Relaxed crystal structures

B2O3 (Aea2), relaxed in r2SCAN:
{"group": "Aea2", "cell": {"a": 4.56, "b": 7.807, "c": 4.122}, "sites": [["B", "8b", 0.9126, 0.1627, 0.4335], ["O", "4a", 0, 0, 0.5108], ["O", "8b", 0.1175, 0.2959, 0.5823]]}

B2S3 (Imm2), relaxed in r2SCAN:
{"group": "Imm2", "cell": {"a": 3.159, "b": 9.541, "c": 4.731}, "sites": [["B", "4d", 0, 0.164, 0], ["S", "2a", 0, 0, 0.2122], ["S", "4d", 0, 0.3258, 0.2513]]}
